Relaxed point defects in Na3VO4 (Pmn21)

Each is one defect in a periodic cell, named by the atoms that it adds and removes. Nearby atoms may have rearranged, and its site needn't be the most stable one. Unless it was free, the lattice is the bulk crystal's, which may come from another functional.

One interstitial He atom (HeNa6O8V2), relaxed in r2SCAN with the lattice free:
17
Lattice="0 0.0474 -5.5003 -0.0001 -6.1357 0.0518 -7.0193 0.0001 -0.0001" pbc="T T T"
Na -0.007 -5.136 -5.43
O -3.516 -0.436 -5.056
O -4.931 -4.123 -4.968
O -2.102 -4.123 -4.968
O -0.007 -1.012 -4.535
V -0.007 -0.967 -2.831
Na -5.309 -4.019 -2.713
Na -1.724 -4.019 -2.713
Na -3.516 -0.817 -2.747
O -0.007 -5.464 -2.262
O -5.605 -1.772 -2.28
O -1.428 -1.772 -2.28
O -3.516 -4.919 -1.728
He -0.007 -3.209 -0.742
V -3.516 -4.977 -0.022
Na -5.209 -1.938 0.013
Na -1.824 -1.938 0.013
